Relaxed structures from a DFT study of CH3C(CH2)OH adsorbed on Si-terminated MnP-type RhSi(011) (axes b < a < c)

They can include metastable forms and reference structures, such as a clean host or a free molecule. Learned potentials proposed many of the starting structures, and made any amorphous part.

A slab (C3H6ORh48Si48), relaxed in rev-vdW-DF2 with the first 48 atoms held:
106
Lattice="13.2151 0 0 -5.5688 11.9845 0 0 0 25" pbc="T T F"
Si 12.645 1.027 6
Si 5.431 1.414 6
Si 7.949 4.023 6
Si 0.735 4.41 6
Si 3.253 7.019 6
Si 9.255 7.406 6
Si -1.443 10.016 6
Si 4.559 10.403 6
Rh 10.353 0.718 6.726
Rh 1.421 2.201 6.726
Rh 5.657 3.714 6.726
Rh 9.94 5.197 6.726
Rh 0.961 6.71 6.726
Rh 5.244 8.194 6.726
Rh -3.735 9.707 6.726
Rh 0.548 11.19 6.726
Rh 3.475 0.243 6.992
Rh 7.711 1.756 6.992
Rh -1.221 3.239 6.992
Rh 3.015 4.752 6.992
Rh 7.298 6.235 6.992
Rh -1.681 7.748 6.992
Rh 2.602 9.231 6.992
Rh 6.838 10.744 6.992
Si 3.701 2.543 7.718
Si 9.702 2.93 7.718
Si -0.995 5.539 7.718
Si 5.006 5.926 7.718
Si 7.524 8.535 7.718
Si 0.31 8.922 7.718
Si 2.828 11.531 7.718
Si -4.386 11.918 7.718
Si 0.161 2.173 8.795
Si 6.162 2.559 8.795
Si 8.68 5.169 8.795
Si 1.466 5.556 8.795
Si 3.984 8.165 8.795
Si -3.23 8.552 8.795
Si -0.712 11.161 8.795
Si 5.289 11.548 8.795
Rh 6.848 0.35 9.521
Rh 11.084 1.863 9.521
Rh 2.152 3.346 9.521
Rh 6.388 4.859 9.521
Rh -2.544 6.343 9.521
Rh 1.692 7.856 9.521
Rh 5.975 9.339 9.521
Rh -3.004 10.852 9.521
Rh 4.239 1.4 9.698
Rh 8.441 2.922 9.732
Rh -0.468 4.388 9.727
Rh 3.745 5.915 9.728
Rh 8.046 7.393 9.736
Rh -0.954 8.911 9.732
Rh 3.352 10.383 9.732
Rh 7.58 11.942 9.77
Si 1.968 1.099 10.44
Si 9.112 0.706 10.474
Si 4.424 3.703 10.479
Si 10.45 4.083 10.475
Si -0.267 6.697 10.477
Si 5.752 7.073 10.486
Si 8.249 9.696 10.51
Si 1.056 10.066 10.474
Si 5.6 0.444 11.648
Si 11.646 0.747 11.66
Si 0.959 3.4 11.708
Si 6.994 3.789 11.671
Si 9.428 6.469 11.671
Si 2.316 6.762 11.661
Si 4.743 9.433 11.671
Si -2.409 9.781 11.69
Rh 3.293 0.163 12.148
Rh 7.691 1.571 12.249
Rh -1.39 3.146 12.237
Rh 3.012 4.551 12.239
Rh 7.132 6.156 12.265
Rh -1.682 7.565 12.259
Rh 2.436 9.142 12.254
Rh 6.816 10.525 12.281
Rh 0.611 1.074 12.44
Rh 5.002 2.608 12.472
Rh 9.228 4.161 12.492
Rh 0.32 5.609 12.486
Rh 4.532 7.139 12.498
Rh 8.844 8.648 12.543
Rh -0.17 10.138 12.487
Rh 4.114 11.61 12.5
Si 9.904 1.949 13.021
Si -1.981 5.327 13.013
Si 0.546 7.921 13.032
Si 1.814 11.318 13.037
Si 5.213 4.914 13.06
Si 6.521 8.324 13.077
Si 2.736 2.269 13.232
Si -4.138 10.967 13.156
C 0.798 1.106 14.587
C 1.918 2.059 14.95
O -4.217 11.617 14.92
H 11.979 0.506 15.073
H -0.883 2.238 15.241
H 1.481 3.019 15.272
C -0.469 1.23 15.391
H -4.892 11.159 15.466
H 2.578 1.685 15.749
H -0.26 1.105 16.473

A slab (C3H6ORh48Si48), relaxed in rev-vdW-DF2 with the first 48 atoms held:
106
Lattice="13.2151 0 0 -5.5688 11.9845 0 0 0 25" pbc="T T F"
Si 12.645 1.027 6
Si 5.431 1.414 6
Si 7.949 4.023 6
Si 0.735 4.41 6
Si 3.253 7.019 6
Si 9.255 7.406 6
Si -1.443 10.016 6
Si 4.559 10.403 6
Rh 10.353 0.718 6.726
Rh 1.421 2.201 6.726
Rh 5.657 3.714 6.726
Rh 9.94 5.197 6.726
Rh 0.961 6.71 6.726
Rh 5.244 8.194 6.726
Rh -3.735 9.707 6.726
Rh 0.548 11.19 6.726
Rh 3.475 0.243 6.992
Rh 7.711 1.756 6.992
Rh -1.221 3.239 6.992
Rh 3.015 4.752 6.992
Rh 7.298 6.235 6.992
Rh -1.681 7.748 6.992
Rh 2.602 9.231 6.992
Rh 6.838 10.744 6.992
Si 3.701 2.543 7.718
Si 9.702 2.93 7.718
Si -0.995 5.539 7.718
Si 5.006 5.926 7.718
Si 7.524 8.535 7.718
Si 0.31 8.922 7.718
Si 2.828 11.531 7.718
Si -4.386 11.918 7.718
Si 0.161 2.173 8.795
Si 6.162 2.559 8.795
Si 8.68 5.169 8.795
Si 1.466 5.556 8.795
Si 3.984 8.165 8.795
Si -3.23 8.552 8.795
Si -0.712 11.161 8.795
Si 5.289 11.548 8.795
Rh 6.848 0.35 9.521
Rh 11.084 1.863 9.521
Rh 2.152 3.346 9.521
Rh 6.388 4.859 9.521
Rh -2.544 6.343 9.521
Rh 1.692 7.856 9.521
Rh 5.975 9.339 9.521
Rh -3.004 10.852 9.521
Rh 4.224 1.395 9.733
Rh 8.445 2.922 9.738
Rh -0.473 4.386 9.716
Rh 3.744 5.92 9.728
Rh 8.046 7.385 9.73
Rh 3.353 10.382 9.724
Rh 7.568 11.907 9.731
Rh -0.957 8.908 9.762
Si 9.122 0.706 10.489
Si 1.934 1.077 10.481
Si 4.429 3.707 10.475
Si 10.455 4.077 10.47
Si -0.265 6.713 10.466
Si 5.75 7.074 10.481
Si 8.249 9.695 10.468
Si 1.082 10.061 10.463
Si 0.915 3.429 11.649
Si -2.392 9.786 11.649
Si 5.626 0.468 11.674
Si 11.698 0.779 11.667
Si 7.01 3.784 11.668
Si 9.457 6.434 11.664
Si 2.274 6.812 11.704
Si 4.733 9.45 11.661
Rh -1.39 3.139 12.241
Rh 3 4.578 12.24
Rh 3.323 0.167 12.269
Rh 7.712 1.577 12.276
Rh 7.143 6.155 12.263
Rh -1.706 7.581 12.348
Rh 2.443 9.156 12.255
Rh 6.835 10.557 12.259
Rh 0.307 5.595 12.395
Rh -0.165 10.133 12.424
Rh 0.717 1.16 12.499
Rh 5.009 2.644 12.497
Rh 9.243 4.159 12.484
Rh 4.53 7.155 12.499
Rh 8.832 8.624 12.482
Rh 4.141 11.625 12.504
Si 2.712 2.346 13.039
Si 5.233 4.948 13.027
Si 6.526 8.327 13.034
Si -4.158 10.941 13.016
Si 9.942 1.943 13.062
Si -1.952 5.299 13.099
Si 1.826 11.305 13.053
Si 0.57 7.929 13.235
C -1.65 7.49 14.503
O -2.055 5.989 14.843
C -0.188 7.644 14.968
H -3.663 8.188 14.989
H -2.371 9.4 15.123
H 10.231 5.974 15.164
C -2.613 8.34 15.293
H 0.18 6.736 15.469
H -0.084 8.494 15.663
H -2.507 8.135 16.376

A slab (C3H6ORh48Si48), relaxed in rev-vdW-DF2 with the first 48 atoms held:
106
Lattice="13.2151 0 0 -5.5688 11.9845 0 0 0 25" pbc="T T F"
Si 12.645 1.027 6
Si 5.431 1.414 6
Si 7.949 4.023 6
Si 0.735 4.41 6
Si 3.253 7.019 6
Si 9.255 7.406 6
Si -1.443 10.016 6
Si 4.559 10.403 6
Rh 10.353 0.718 6.726
Rh 1.421 2.201 6.726
Rh 5.657 3.714 6.726
Rh 9.94 5.197 6.726
Rh 0.961 6.71 6.726
Rh 5.244 8.194 6.726
Rh -3.735 9.707 6.726
Rh 0.548 11.19 6.726
Rh 3.475 0.243 6.992
Rh 7.711 1.756 6.992
Rh -1.221 3.239 6.992
Rh 3.015 4.752 6.992
Rh 7.298 6.235 6.992
Rh -1.681 7.748 6.992
Rh 2.602 9.231 6.992
Rh 6.838 10.744 6.992
Si 3.701 2.543 7.718
Si 9.702 2.93 7.718
Si -0.995 5.539 7.718
Si 5.006 5.926 7.718
Si 7.524 8.535 7.718
Si 0.31 8.922 7.718
Si 2.828 11.531 7.718
Si -4.386 11.918 7.718
Si 0.161 2.173 8.795
Si 6.162 2.559 8.795
Si 8.68 5.169 8.795
Si 1.466 5.556 8.795
Si 3.984 8.165 8.795
Si -3.23 8.552 8.795
Si -0.712 11.161 8.795
Si 5.289 11.548 8.795
Rh 6.848 0.35 9.521
Rh 11.084 1.863 9.521
Rh 2.152 3.346 9.521
Rh 6.388 4.859 9.521
Rh -2.544 6.343 9.521
Rh 1.692 7.856 9.521
Rh 5.975 9.339 9.521
Rh -3.004 10.852 9.521
Rh 4.224 1.395 9.729
Rh 8.44 2.921 9.733
Rh -0.473 4.392 9.732
Rh 3.742 5.917 9.725
Rh 8.046 7.387 9.725
Rh -0.951 8.912 9.732
Rh 3.351 10.384 9.732
Rh 7.569 11.906 9.733
Si 9.123 0.711 10.48
Si 1.93 1.084 10.486
Si 4.431 3.715 10.474
Si 10.445 4.08 10.482
Si -0.27 6.701 10.482
Si 5.757 7.072 10.468
Si 8.251 9.695 10.483
Si 1.058 10.07 10.48
Si 5.616 0.454 11.66
Si 11.711 0.792 11.663
Si 0.924 3.461 11.667
Si 6.976 3.81 11.687
Si 9.441 6.461 11.659
Si 2.312 6.778 11.661
Si 4.747 9.448 11.668
Si -2.381 9.784 11.666
Rh 3.023 4.566 12.249
Rh 3.314 0.168 12.266
Rh 7.706 1.585 12.269
Rh -1.381 3.167 12.261
Rh 7.151 6.158 12.253
Rh -1.68 7.574 12.27
Rh 2.447 9.152 12.26
Rh 6.836 10.563 12.268
Rh 0.718 1.172 12.505
Rh 5.012 2.623 12.457
Rh 9.23 4.166 12.503
Rh 0.322 5.637 12.502
Rh 4.534 7.141 12.463
Rh 8.84 8.633 12.503
Rh -0.152 10.154 12.503
Rh 4.143 11.63 12.498
Si 9.94 1.952 13.03
Si -1.982 5.34 13.038
Si 0.549 7.941 13.041
Si 6.532 8.316 13.04
Si -4.152 10.939 13.042
Si 1.844 11.332 13.037
Si 2.72 2.352 13.057
Si 5.238 4.935 13.198
H 7.709 5.671 14.571
H 6.897 2.305 15.028
C 5.471 4.934 15.27
O 7.852 4.923 15.25
H 5.433 6.018 15.415
C 6.718 4.323 15.54
H 4.601 4.408 15.674
C 6.862 2.914 15.962
H 7.814 2.752 16.483
H 6.014 2.571 16.565

A slab (C3H6ORh48Si48), relaxed in rev-vdW-DF2 with the first 48 atoms held:
106
Lattice="13.2151 0 0 -5.5688 11.9845 0 0 0 25" pbc="T T F"
Si 12.645 1.027 6
Si 5.431 1.414 6
Si 7.949 4.023 6
Si 0.735 4.41 6
Si 3.253 7.019 6
Si 9.255 7.406 6
Si -1.443 10.016 6
Si 4.559 10.403 6
Rh 10.353 0.718 6.726
Rh 1.421 2.201 6.726
Rh 5.657 3.714 6.726
Rh 9.94 5.197 6.726
Rh 0.961 6.71 6.726
Rh 5.244 8.194 6.726
Rh -3.735 9.707 6.726
Rh 0.548 11.19 6.726
Rh 3.475 0.243 6.992
Rh 7.711 1.756 6.992
Rh -1.221 3.239 6.992
Rh 3.015 4.752 6.992
Rh 7.298 6.235 6.992
Rh -1.681 7.748 6.992
Rh 2.602 9.231 6.992
Rh 6.838 10.744 6.992
Si 3.701 2.543 7.718
Si 9.702 2.93 7.718
Si -0.995 5.539 7.718
Si 5.006 5.926 7.718
Si 7.524 8.535 7.718
Si 0.31 8.922 7.718
Si 2.828 11.531 7.718
Si -4.386 11.918 7.718
Si 0.161 2.173 8.795
Si 6.162 2.559 8.795
Si 8.68 5.169 8.795
Si 1.466 5.556 8.795
Si 3.984 8.165 8.795
Si -3.23 8.552 8.795
Si -0.712 11.161 8.795
Si 5.289 11.548 8.795
Rh 6.848 0.35 9.521
Rh 11.084 1.863 9.521
Rh 2.152 3.346 9.521
Rh 6.388 4.859 9.521
Rh -2.544 6.343 9.521
Rh 1.692 7.856 9.521
Rh 5.975 9.339 9.521
Rh -3.004 10.852 9.521
Rh 4.222 1.395 9.731
Rh 8.433 2.915 9.713
Rh 3.745 5.917 9.732
Rh 8.046 7.388 9.731
Rh -0.954 8.914 9.732
Rh 3.351 10.386 9.733
Rh 7.565 11.912 9.728
Rh -0.472 4.386 9.759
Si 9.123 0.719 10.478
Si 1.926 1.081 10.467
Si 4.421 3.706 10.479
Si 10.457 4.068 10.451
Si -0.286 6.721 10.465
Si 5.752 7.075 10.479
Si 8.249 9.698 10.479
Si 1.056 10.073 10.489
Si 0.929 3.459 11.648
Si 6.981 3.773 11.649
Si 5.606 0.456 11.668
Si 11.64 0.819 11.695
Si 9.448 6.447 11.681
Si 2.316 6.8 11.669
Si 4.733 9.447 11.663
Si -2.386 9.771 11.667
Rh 7.694 1.564 12.235
Rh 3.302 0.162 12.253
Rh -1.346 3.152 12.349
Rh 3.009 4.583 12.265
Rh 7.141 6.15 12.251
Rh -1.692 7.562 12.276
Rh 2.433 9.159 12.272
Rh 6.824 10.574 12.251
Rh 9.21 4.128 12.386
Rh 0.311 5.632 12.438
Rh 0.702 1.16 12.476
Rh 5.004 2.639 12.5
Rh 4.543 7.157 12.503
Rh 8.831 8.629 12.502
Rh -0.164 10.156 12.502
Rh 4.123 11.617 12.463
Si 2.712 2.335 13.014
Si 5.238 4.946 13.042
Si 0.532 7.93 13.046
Si 6.533 8.338 13.032
Si -4.165 10.935 13.03
Si -2.004 5.322 13.098
Si 1.829 11.342 13.068
Si 9.869 1.95 13.244
C -1.422 3.179 14.514
C 10.717 2.188 14.943
O -1.957 4.638 14.863
H 0.588 3.869 14.968
H 0.322 2.114 15.129
H 11.204 1.246 15.246
H 10.355 4.556 15.239
C -0.133 3.104 15.291
H 10.102 2.522 15.801
H -0.332 3.227 16.372

A slab (C3H6ORh48Si48), relaxed in rev-vdW-DF2 with the first 48 atoms held:
106
Lattice="13.2151 0 0 -5.5688 11.9845 0 0 0 25" pbc="T T F"
Si 12.645 1.027 6
Si 5.431 1.414 6
Si 7.949 4.023 6
Si 0.735 4.41 6
Si 3.253 7.019 6
Si 9.255 7.406 6
Si -1.443 10.016 6
Si 4.559 10.403 6
Rh 10.353 0.718 6.726
Rh 1.421 2.201 6.726
Rh 5.657 3.714 6.726
Rh 9.94 5.197 6.726
Rh 0.961 6.71 6.726
Rh 5.244 8.194 6.726
Rh -3.735 9.707 6.726
Rh 0.548 11.19 6.726
Rh 3.475 0.243 6.992
Rh 7.711 1.756 6.992
Rh -1.221 3.239 6.992
Rh 3.015 4.752 6.992
Rh 7.298 6.235 6.992
Rh -1.681 7.748 6.992
Rh 2.602 9.231 6.992
Rh 6.838 10.744 6.992
Si 3.701 2.543 7.718
Si 9.702 2.93 7.718
Si -0.995 5.539 7.718
Si 5.006 5.926 7.718
Si 7.524 8.535 7.718
Si 0.31 8.922 7.718
Si 2.828 11.531 7.718
Si -4.386 11.918 7.718
Si 0.161 2.173 8.795
Si 6.162 2.559 8.795
Si 8.68 5.169 8.795
Si 1.466 5.556 8.795
Si 3.984 8.165 8.795
Si -3.23 8.552 8.795
Si -0.712 11.161 8.795
Si 5.289 11.548 8.795
Rh 6.848 0.35 9.521
Rh 11.084 1.863 9.521
Rh 2.152 3.346 9.521
Rh 6.388 4.859 9.521
Rh -2.544 6.343 9.521
Rh 1.692 7.856 9.521
Rh 5.975 9.339 9.521
Rh -3.004 10.852 9.521
Rh 4.223 1.396 9.735
Rh 8.441 2.922 9.732
Rh -0.471 4.391 9.734
Rh 3.75 5.919 9.735
Rh -0.953 8.912 9.728
Rh 3.354 10.38 9.731
Rh 7.567 11.926 9.694
Rh 8.075 7.414 9.773
Si 8.239 9.732 10.426
Si 9.123 0.705 10.472
Si 1.93 1.079 10.484
Si 4.43 3.704 10.487
Si 10.453 4.069 10.476
Si -0.264 6.7 10.476
Si 5.758 7.079 10.508
Si 1.058 10.069 10.478
Si 11.7 0.782 11.649
Si 5.596 0.452 11.665
Si 0.926 3.444 11.671
Si 6.997 3.784 11.672
Si 9.423 6.397 11.667
Si 2.319 6.775 11.665
Si 4.772 9.405 11.714
Si -2.418 9.773 11.683
Rh 6.829 10.555 12.136
Rh -1.688 7.553 12.24
Rh 3.294 0.143 12.26
Rh 7.704 1.566 12.251
Rh -1.378 3.145 12.258
Rh 3.017 4.561 12.262
Rh 7.11 6.13 12.258
Rh 2.443 9.147 12.257
Rh 8.783 8.528 12.448
Rh 0.704 1.145 12.496
Rh 5.01 2.624 12.499
Rh 9.234 4.133 12.5
Rh 0.322 5.625 12.496
Rh 4.535 7.149 12.51
Rh -0.169 10.14 12.492
Rh 4.139 11.604 12.481
Si 9.936 1.919 13.036
Si -1.973 5.31 13.027
Si 0.543 7.934 13.023
Si 1.833 11.321 13.028
Si 2.705 2.312 13.054
Si 5.247 4.933 13.084
Si -4.226 10.901 13.076
Si 6.523 8.35 13.273
C 8.695 8.759 14.62
O -4.109 10.233 14.826
C 7.228 8.58 15.039
H -2.499 8.146 15.105
H 9.475 6.874 15.241
C -3.533 7.941 15.411
H -4.652 10.672 15.517
H 6.808 9.443 15.584
H 7.119 7.681 15.667
H -3.644 8.145 16.494
